Relaxed structures from a DFT study of XeF2 adsorbed on α-cristobalite SiO2(101) with 4.9 single silanols per nm²

They can include metastable forms and reference structures, such as a clean host or a free molecule. Learned potentials proposed many of the starting structures, and made any amorphous part.

A slab (F2H16O64Si32Xe), relaxed in r2SCAN+rVV10 with the first 40 atoms held:
115
Lattice="12.8567 0 0 -2.0524 12.6918 0 0 0 29" pbc="T T F"
H 7.08 2.814 5
H 3.353 5.987 5
H -0.375 9.16 5
H 8.755 12.333 5
H 1.73 0.184 5.474
H 10.859 3.357 5.474
H 7.132 6.53 5.474
H 3.405 9.703 5.474
O 5.86 1.102 6.332
O 2.133 4.275 6.332
O 11.262 7.448 6.332
O 7.535 10.621 6.332
Si 6.589 2.542 6.355
Si 2.862 5.715 6.355
Si -0.866 8.888 6.355
Si 8.264 12.061 6.355
Si 2.254 0.294 6.843
O 9.267 0.518 6.773
Si 11.383 3.467 6.843
O 5.539 3.691 6.773
Si 7.656 6.64 6.843
O 1.812 6.864 6.773
Si 3.929 9.813 6.843
O 10.941 10.037 6.773
O 0 2.816 6.898
O 9.129 5.989 6.898
O 5.402 9.162 6.898
O 1.675 12.335 6.898
Si 5.232 0.017 7.345
O 2.383 1.84 7.29
Si 1.505 3.19 7.345
O 11.512 5.013 7.29
Si 10.634 6.363 7.345
O 7.785 8.186 7.29
Si 6.907 9.536 7.345
O 4.058 11.358 7.29
O 7.806 2.577 7.414
O 4.078 5.75 7.414
O 0.351 8.923 7.414
O 9.48 12.096 7.414
Si 5.373 4.892 7.849
Si 9.106 1.72 7.853
O 10.408 2.675 7.865
O 6.681 5.841 7.866
Si 1.652 8.065 7.852
O 2.953 9.023 7.862
Si 10.778 11.237 7.854
O -0.774 12.191 7.864
O 5.249 0.648 8.834
O 1.514 3.843 8.816
O 10.668 6.977 8.836
O 6.952 10.174 8.823
O 5.139 4.317 9.341
O 1.482 7.492 9.35
O 8.913 1.166 9.36
O 10.57 10.667 9.351
O 0.105 2.157 10.247
O 5.524 8.469 10.217
Si 4.596 0.397 10.286
Si 0.861 3.591 10.264
O 9.211 5.335 10.283
Si 10.026 6.738 10.294
Si 6.29 9.895 10.259
O 1.756 11.679 10.266
O -0.168 4.78 10.621
O 9.012 7.955 10.612
O 5.252 11.09 10.587
O 3.593 1.605 10.655
Si 9.397 1.356 10.894
Si 5.657 4.497 10.861
Si 1.961 7.707 10.883
Si 11.067 10.863 10.881
O 7.12 3.837 11.024
O 10.873 0.754 11.115
O 3.437 7.096 11.126
O -0.322 10.23 11.078
O 9.484 2.909 11.334
O 5.802 6.054 11.267
O 2.078 9.271 11.262
O -1.668 12.426 11.267
O 5.774 0.39 11.406
Si 12.421 1.12 11.377
O 2.049 3.631 11.357
Si 8.637 4.285 11.369
O 11.176 6.742 11.426
Si 4.987 7.446 11.364
O 7.438 9.925 11.396
Si 1.21 10.628 11.382
Si 5.048 12.21 11.732
O 8.352 0.541 11.829
Si 3.336 2.756 11.768
Si -0.336 5.904 11.788
O 0.909 6.933 11.825
Si 8.767 9.073 11.758
O 10.024 10.084 11.845
O 4.641 3.717 11.855
O -0.255 1.806 12.842
O 8.762 5.035 12.806
O 5.228 8.148 12.818
O 1.318 11.285 12.859
H 6.139 8.117 13.144
H 0.648 1.849 13.186
O 2.936 2.122 13.205
O -0.445 5.215 13.244
O 8.416 8.346 13.172
O 4.782 11.503 13.174
H 12.15 4.291 13.285
H 8.827 7.489 13.335
H 5.004 10.568 13.26
H 2.187 11.42 13.253
H 3.43 1.376 13.572
H 8.526 4.504 13.579
F 4.796 0.579 14.525
Xe 6.343 1.857 14.575
F 7.881 3.146 14.655

A slab (F2H16O64Si32Xe), relaxed in r2SCAN+rVV10 with the first 40 atoms held:
115
Lattice="12.8567 0 0 -2.0524 12.6918 0 0 0 29" pbc="T T F"
H 7.08 2.814 5
H 3.353 5.987 5
H -0.375 9.16 5
H 8.755 12.333 5
H 1.73 0.184 5.474
H 10.859 3.357 5.474
H 7.132 6.53 5.474
H 3.405 9.703 5.474
O 5.86 1.102 6.332
O 2.133 4.275 6.332
O 11.262 7.448 6.332
O 7.535 10.621 6.332
Si 6.589 2.542 6.355
Si 2.862 5.715 6.355
Si -0.866 8.888 6.355
Si 8.264 12.061 6.355
Si 2.254 0.294 6.843
O 9.267 0.518 6.773
Si 11.383 3.467 6.843
O 5.539 3.691 6.773
Si 7.656 6.64 6.843
O 1.812 6.864 6.773
Si 3.929 9.813 6.843
O 10.941 10.037 6.773
O 0 2.816 6.898
O 9.129 5.989 6.898
O 5.402 9.162 6.898
O 1.675 12.335 6.898
Si 5.232 0.017 7.345
O 2.383 1.84 7.29
Si 1.505 3.19 7.345
O 11.512 5.013 7.29
Si 10.634 6.363 7.345
O 7.785 8.186 7.29
Si 6.907 9.536 7.345
O 4.058 11.358 7.29
O 7.806 2.577 7.414
O 4.078 5.75 7.414
O 0.351 8.923 7.414
O 9.48 12.096 7.414
Si 1.646 8.065 7.849
Si 9.104 1.718 7.854
O 10.408 2.672 7.864
Si 5.379 4.894 7.853
O 6.681 5.848 7.865
O 2.954 9.014 7.866
Si 10.781 11.238 7.852
O -0.774 12.196 7.862
O 5.277 0.655 8.823
O 1.521 3.821 8.834
O 10.645 7.017 8.815
O 6.942 10.149 8.837
O 1.411 7.49 9.341
O 10.61 10.664 9.35
O 8.896 1.148 9.351
O 5.187 4.34 9.36
O 9.236 5.329 10.244
O 1.797 11.641 10.217
Si 4.615 0.376 10.259
O 0.083 2.159 10.268
Si 0.87 3.57 10.287
Si 9.991 6.764 10.263
O 5.483 8.508 10.283
Si 6.299 9.911 10.294
O 3.578 1.571 10.587
O 8.961 7.952 10.619
O 5.286 11.128 10.612
O -0.134 4.777 10.656
Si 9.393 1.344 10.882
Si 5.671 4.53 10.895
Si 1.929 7.67 10.861
Si 11.09 10.878 10.883
O 3.393 7.01 11.023
O 10.861 0.712 11.08
O 7.147 3.93 11.118
O -0.291 10.267 11.125
O 9.515 2.908 11.267
O 5.756 6.083 11.336
O 2.075 9.226 11.267
O -1.65 12.443 11.262
O 5.763 0.406 11.395
Si 12.393 1.108 11.383
O 2.048 3.564 11.405
Si 8.697 4.294 11.377
O 11.178 6.804 11.356
Si 4.909 7.459 11.37
O 7.45 9.914 11.426
Si 1.26 10.619 11.364
Si 3.374 2.691 11.732
O 8.349 0.566 11.845
O 4.626 3.713 11.829
Si -0.391 5.929 11.768
Si 8.793 9.074 11.787
O 10.039 10.103 11.824
Si 5.04 12.246 11.758
O 0.914 6.89 11.856
O 8.882 4.983 12.84
O 5.031 8.21 12.806
O 1.499 11.321 12.818
O 12.504 1.764 12.861
H 2.41 11.289 13.145
O 3.107 1.984 13.173
H 9.786 5.02 13.184
O -0.792 5.297 13.206
O 8.682 8.382 13.241
O 4.689 11.517 13.172
H 3.329 1.049 13.259
H 0.517 1.9 13.252
H 8.445 7.45 13.278
H 5.097 10.658 13.331
H -0.292 4.557 13.577
H 4.808 7.675 13.58
F 1.078 3.764 14.525
Xe 2.634 5.032 14.577
F 4.183 6.308 14.658

A slab (F2H16O64Si32Xe), relaxed in r2SCAN+rVV10 with the first 40 atoms held:
115
Lattice="12.8567 0 0 -2.0524 12.6918 0 0 0 29" pbc="T T F"
H 7.08 2.814 5
H 3.353 5.987 5
H -0.375 9.16 5
H 8.755 12.333 5
H 1.73 0.184 5.474
H 10.859 3.357 5.474
H 7.132 6.53 5.474
H 3.405 9.703 5.474
O 5.86 1.102 6.332
O 2.133 4.275 6.332
O 11.262 7.448 6.332
O 7.535 10.621 6.332
Si 6.589 2.542 6.355
Si 2.862 5.715 6.355
Si -0.866 8.888 6.355
Si 8.264 12.061 6.355
Si 2.254 0.294 6.843
O 9.267 0.518 6.773
Si 11.383 3.467 6.843
O 5.539 3.691 6.773
Si 7.656 6.64 6.843
O 1.812 6.864 6.773
Si 3.929 9.813 6.843
O 10.941 10.037 6.773
O 0 2.816 6.898
O 9.129 5.989 6.898
O 5.402 9.162 6.898
O 1.675 12.335 6.898
Si 5.232 0.017 7.345
O 2.383 1.84 7.29
Si 1.505 3.19 7.345
O 11.512 5.013 7.29
Si 10.634 6.363 7.345
O 7.785 8.186 7.29
Si 6.907 9.536 7.345
O 4.058 11.358 7.29
O 7.806 2.577 7.414
O 4.078 5.75 7.414
O 0.351 8.923 7.414
O 9.48 12.096 7.414
Si 5.38 4.897 7.844
Si 1.646 8.063 7.849
Si 9.105 1.717 7.852
O 10.406 2.674 7.864
O 6.682 5.849 7.865
O 2.953 9.015 7.865
Si 10.781 11.238 7.851
O -0.775 12.195 7.862
O 5.233 0.648 8.834
O 1.546 3.829 8.823
O 10.643 7.006 8.825
O 6.948 10.156 8.834
O 8.909 1.134 9.347
O 1.416 7.466 9.331
O 10.6 10.663 9.345
O 5.2 4.337 9.35
O 0.087 2.148 10.213
O 5.47 8.511 10.244
Si 4.612 0.4 10.303
Si 0.874 3.561 10.26
O 9.242 5.332 10.272
Si 10.011 6.761 10.286
Si 6.296 9.907 10.285
O 1.799 11.665 10.306
O -0.148 4.761 10.6
O 5.29 11.127 10.615
O 3.599 1.604 10.677
O 8.987 7.948 10.659
Si 9.417 1.327 10.873
Si 5.693 4.543 10.871
Si 1.941 7.649 10.85
Si -1.754 10.866 10.873
O 3.415 7.007 10.998
O 10.891 0.713 11.08
O 7.156 3.916 11.128
O -0.291 10.226 11.09
O 9.534 2.895 11.246
O 2.086 9.208 11.231
O -1.618 12.433 11.248
Si 12.432 1.101 11.345
O 5.806 6.098 11.312
Si 4.923 7.458 11.346
O 5.806 0.436 11.395
O 2.026 3.562 11.395
Si 8.711 4.273 11.376
O 11.196 6.772 11.384
O 7.439 9.888 11.425
Si 1.251 10.585 11.394
Si -0.362 5.885 11.748
O 8.386 0.551 11.847
Si 3.373 2.762 11.787
O 4.643 3.772 11.832
O 0.928 6.858 11.835
Si 8.802 9.088 11.807
O 10.039 10.123 11.825
Si 5.059 12.247 11.762
O -0.237 1.799 12.809
O 5.036 8.167 12.806
O 8.874 4.902 12.871
O 1.408 11.174 12.893
H 9.778 5.066 13.172
O -0.716 5.157 13.161
H 2.305 11.301 13.225
O 4.719 11.529 13.181
H 0.603 1.632 13.253
O 3.101 2.172 13.27
H -0.401 4.253 13.278
O 8.719 8.458 13.288
H 5.069 10.642 13.317
H 5.582 7.727 13.472
H 8.201 7.666 13.459
H 3.854 2.084 13.864
F 6.708 6.65 14.446
Xe 6.092 4.724 14.631
F 5.449 2.847 14.83

A slab (F2H16O64Si32Xe), relaxed in r2SCAN+rVV10 with the first 40 atoms held:
115
Lattice="12.8567 0 0 -2.0524 12.6918 0 0 0 29" pbc="T T F"
H 7.08 2.814 5
H 3.353 5.987 5
H -0.375 9.16 5
H 8.755 12.333 5
H 1.73 0.184 5.474
H 10.859 3.357 5.474
H 7.132 6.53 5.474
H 3.405 9.703 5.474
O 5.86 1.102 6.332
O 2.133 4.275 6.332
O 11.262 7.448 6.332
O 7.535 10.621 6.332
Si 6.589 2.542 6.355
Si 2.862 5.715 6.355
Si -0.866 8.888 6.355
Si 8.264 12.061 6.355
Si 2.254 0.294 6.843
O 9.267 0.518 6.773
Si 11.383 3.467 6.843
O 5.539 3.691 6.773
Si 7.656 6.64 6.843
O 1.812 6.864 6.773
Si 3.929 9.813 6.843
O 10.941 10.037 6.773
O 0 2.816 6.898
O 9.129 5.989 6.898
O 5.402 9.162 6.898
O 1.675 12.335 6.898
Si 5.232 0.017 7.345
O 2.383 1.84 7.29
Si 1.505 3.19 7.345
O 11.512 5.013 7.29
Si 10.634 6.363 7.345
O 7.785 8.186 7.29
Si 6.907 9.536 7.345
O 4.058 11.358 7.29
O 7.806 2.577 7.414
O 4.078 5.75 7.414
O 0.351 8.923 7.414
O 9.48 12.096 7.414
Si 5.373 4.892 7.849
Si 9.106 1.721 7.853
O 10.408 2.675 7.865
O 6.681 5.841 7.866
Si 1.652 8.065 7.852
O 2.953 9.023 7.862
Si 10.778 11.237 7.854
O -0.774 12.191 7.864
O 5.248 0.648 8.834
O 1.515 3.844 8.815
O 10.668 6.976 8.837
O 6.952 10.174 8.823
O 5.138 4.317 9.341
O 1.481 7.491 9.35
O 8.915 1.167 9.361
O 10.57 10.668 9.351
O 0.105 2.157 10.244
O 5.524 8.469 10.217
Si 4.596 0.398 10.287
Si 0.861 3.591 10.263
O 9.209 5.336 10.282
Si 10.025 6.738 10.294
Si 6.289 9.895 10.259
O 1.756 11.679 10.266
O -0.169 4.78 10.618
O 9.012 7.956 10.611
O 5.252 11.091 10.586
O 3.592 1.605 10.656
Si 9.397 1.357 10.895
Si 5.656 4.497 10.862
Si 1.96 7.706 10.883
Si 11.067 10.864 10.882
O 7.119 3.838 11.024
O 10.873 0.757 11.119
O 3.436 7.096 11.126
O -0.322 10.233 11.081
O 9.482 2.91 11.336
O 5.801 6.054 11.266
O 2.077 9.271 11.261
O -1.668 12.427 11.268
O 5.774 0.392 11.405
Si 12.423 1.122 11.377
O 2.048 3.631 11.356
Si 8.635 4.287 11.37
O 11.176 6.741 11.426
Si 4.987 7.447 11.364
O 7.437 9.926 11.395
Si 1.211 10.628 11.382
Si 5.047 12.21 11.732
O 8.352 0.54 11.83
Si 3.335 2.756 11.768
Si -0.337 5.902 11.787
O 0.908 6.931 11.824
Si 8.767 9.073 11.757
O 10.023 10.085 11.845
O 4.64 3.717 11.856
O -0.247 1.812 12.839
O 8.758 5.038 12.806
O 5.228 8.148 12.818
O 1.325 11.285 12.86
H 6.139 8.117 13.144
H 0.657 1.848 13.184
O 2.934 2.123 13.206
O -0.449 5.209 13.241
O 8.415 8.344 13.171
O 4.778 11.502 13.172
H -0.678 4.275 13.276
H 8.821 7.483 13.329
H 5.007 10.57 13.261
H 2.196 11.406 13.253
H 3.436 1.384 13.575
H 8.539 4.503 13.581
F 4.812 0.601 14.521
Xe 6.371 1.865 14.576
F 7.924 3.136 14.659

A slab (F2H16O64Si32Xe), relaxed in r2SCAN+rVV10 with the first 40 atoms held:
115
Lattice="12.8567 0 0 -2.0524 12.6918 0 0 0 29" pbc="T T F"
H 7.08 2.814 5
H 3.353 5.987 5
H -0.375 9.16 5
H 8.755 12.333 5
H 1.73 0.184 5.474
H 10.859 3.357 5.474
H 7.132 6.53 5.474
H 3.405 9.703 5.474
O 5.86 1.102 6.332
O 2.133 4.275 6.332
O 11.262 7.448 6.332
O 7.535 10.621 6.332
Si 6.589 2.542 6.355
Si 2.862 5.715 6.355
Si -0.866 8.888 6.355
Si 8.264 12.061 6.355
Si 2.254 0.294 6.843
O 9.267 0.518 6.773
Si 11.383 3.467 6.843
O 5.539 3.691 6.773
Si 7.656 6.64 6.843
O 1.812 6.864 6.773
Si 3.929 9.813 6.843
O 10.941 10.037 6.773
O 0 2.816 6.898
O 9.129 5.989 6.898
O 5.402 9.162 6.898
O 1.675 12.335 6.898
Si 5.232 0.017 7.345
O 2.383 1.84 7.29
Si 1.505 3.19 7.345
O 11.512 5.013 7.29
Si 10.634 6.363 7.345
O 7.785 8.186 7.29
Si 6.907 9.536 7.345
O 4.058 11.358 7.29
O 7.806 2.577 7.414
O 4.078 5.75 7.414
O 0.351 8.923 7.414
O 9.48 12.096 7.414
Si 1.653 8.07 7.844
Si 10.775 11.236 7.849
Si 9.107 1.719 7.851
O 10.408 2.677 7.863
Si 5.378 4.89 7.852
O 6.679 5.848 7.864
O 2.955 9.022 7.865
O -0.775 12.188 7.865
O 5.273 0.636 8.834
O 1.505 3.821 8.834
O 10.674 7.004 8.822
O 6.915 10.178 8.826
O 8.926 1.144 9.346
O 5.183 4.308 9.347
O 10.544 10.639 9.33
O 1.472 7.51 9.35
O 9.215 5.323 10.21
O 1.739 11.686 10.245
Si 4.618 0.389 10.285
O 0.122 2.148 10.308
Si 0.883 3.575 10.303
Si 10.002 6.736 10.258
O 5.51 8.509 10.274
Si 6.282 9.937 10.287
O 3.615 1.611 10.614
O 8.979 7.936 10.597
O -0.129 4.78 10.675
O 5.26 11.126 10.658
Si 11.067 10.822 10.85
Si 9.427 1.35 10.874
Si 5.688 4.504 10.874
Si 1.963 7.718 10.872
O -0.315 10.18 10.998
O 10.889 0.71 11.095
O 7.163 3.89 11.084
O 3.425 7.09 11.131
O 9.563 2.918 11.248
O 5.805 6.071 11.247
O -1.644 12.381 11.23
Si 8.704 4.277 11.345
O 2.077 9.273 11.312
Si 1.193 10.632 11.346
O 5.761 0.37 11.426
Si 12.432 1.067 11.396
O 2.077 3.612 11.395
O 11.153 6.737 11.393
Si 4.98 7.448 11.377
O 7.466 9.945 11.386
Si 8.765 9.058 11.748
O 8.361 0.609 11.826
Si 3.383 2.731 11.761
O 4.657 3.727 11.847
Si -0.357 5.937 11.786
O 0.913 6.947 11.832
O 10.054 10.032 11.835
Si 5.072 12.264 11.807
O 8.896 4.979 12.807
O 1.303 11.339 12.808
O -0.263 1.654 12.896
O 5.142 8.077 12.873
H 0.635 1.782 13.225
O 3.042 2.013 13.18
H 9.738 4.818 13.248
H 6.046 8.243 13.175
O 8.413 8.326 13.16
H 3.394 1.127 13.318
O -0.632 5.345 13.267
H 8.722 7.42 13.27
O 4.989 11.634 13.288
H 4.467 10.844 13.46
H 1.856 10.904 13.471
H 0.119 5.262 13.866
F 2.986 9.831 14.44
Xe 2.36 7.908 14.632
F 1.707 6.037 14.838

A slab (F2H16O64Si32Xe), relaxed in r2SCAN+rVV10 with the first 40 atoms held:
115
Lattice="12.8567 0 0 -2.0524 12.6918 0 0 0 29" pbc="T T F"
H 7.08 2.814 5
H 3.353 5.987 5
H -0.375 9.16 5
H 8.755 12.333 5
H 1.73 0.184 5.474
H 10.859 3.357 5.474
H 7.132 6.53 5.474
H 3.405 9.703 5.474
O 5.86 1.102 6.332
O 2.133 4.275 6.332
O 11.262 7.448 6.332
O 7.535 10.621 6.332
Si 6.589 2.542 6.355
Si 2.862 5.715 6.355
Si -0.866 8.888 6.355
Si 8.264 12.061 6.355
Si 2.254 0.294 6.843
O 9.267 0.518 6.773
Si 11.383 3.467 6.843
O 5.539 3.691 6.773
Si 7.656 6.64 6.843
O 1.812 6.864 6.773
Si 3.929 9.813 6.843
O 10.941 10.037 6.773
O 0 2.816 6.898
O 9.129 5.989 6.898
O 5.402 9.162 6.898
O 1.675 12.335 6.898
Si 5.232 0.017 7.345
O 2.383 1.84 7.29
Si 1.505 3.19 7.345
O 11.512 5.013 7.29
Si 10.634 6.363 7.345
O 7.785 8.186 7.29
Si 6.907 9.536 7.345
O 4.058 11.358 7.29
O 7.806 2.577 7.414
O 4.078 5.75 7.414
O 0.351 8.923 7.414
O 9.48 12.096 7.414
Si 9.1 1.718 7.848
O 10.41 2.666 7.867
Si 5.381 4.893 7.853
O 6.68 5.85 7.863
Si 1.651 8.065 7.855
O 2.953 9.021 7.862
Si 10.78 11.237 7.851
O -0.777 12.197 7.865
O 5.247 0.668 8.821
O 1.509 3.803 8.838
O 10.662 7.005 8.823
O 6.939 10.184 8.819
O 8.856 1.136 9.333
O 10.592 10.66 9.35
O 5.214 4.319 9.354
O 1.472 7.501 9.358
O 9.262 5.308 10.246
O 5.495 8.503 10.22
O 1.746 11.691 10.226
Si 4.591 0.411 10.267
Si 0.878 3.613 10.308
Si 10.011 6.744 10.273
Si 6.271 9.923 10.259
O 0.079 2.2 10.358
O 3.573 1.611 10.635
O -0.118 4.832 10.637
O 8.97 7.934 10.608
O 5.245 11.12 10.599
Si 9.368 1.314 10.855
Si 5.711 4.534 10.884
Si 1.959 7.716 10.89
Si 11.072 10.847 10.885
O 10.839 0.658 10.995
O 7.182 3.925 11.132
O 3.43 7.099 11.124
O -0.306 10.256 11.121
Si 12.351 1.066 11.339
O 9.538 2.868 11.252
O 5.814 6.099 11.261
O 2.085 9.285 11.261
O -1.68 12.417 11.276
O 5.757 0.421 11.385
O 2.073 3.635 11.398
Si 8.737 4.268 11.381
O 11.167 6.792 11.398
Si 4.977 7.474 11.368
O 7.434 9.94 11.384
Si 1.236 10.651 11.368
Si 8.746 9.067 11.747
O 8.345 0.535 11.835
Si 3.389 2.764 11.756
O 4.664 3.747 11.832
Si -0.361 5.952 11.796
O 10.027 10.054 11.829
Si 5.014 12.237 11.751
O 0.911 6.953 11.851
F 12.434 1.633 12.816
O 8.983 4.927 12.847
O 5.2 8.173 12.823
O 1.435 11.358 12.824
O 3.103 2.1 13.219
H 9.893 4.901 13.176
O -0.706 5.269 13.213
H 6.096 8.11 13.182
O 8.383 8.37 13.171
H 2.329 11.318 13.19
O 4.656 11.517 13.164
H 3.2 1.145 13.303
H 5.022 10.641 13.329
H 8.83 7.55 13.402
H -0.031 4.702 13.662
H 1.687 3.167 14.032
O 1.073 3.752 14.514
Xe 0.217 2.529 15.961
F 12.22 1.393 17.4
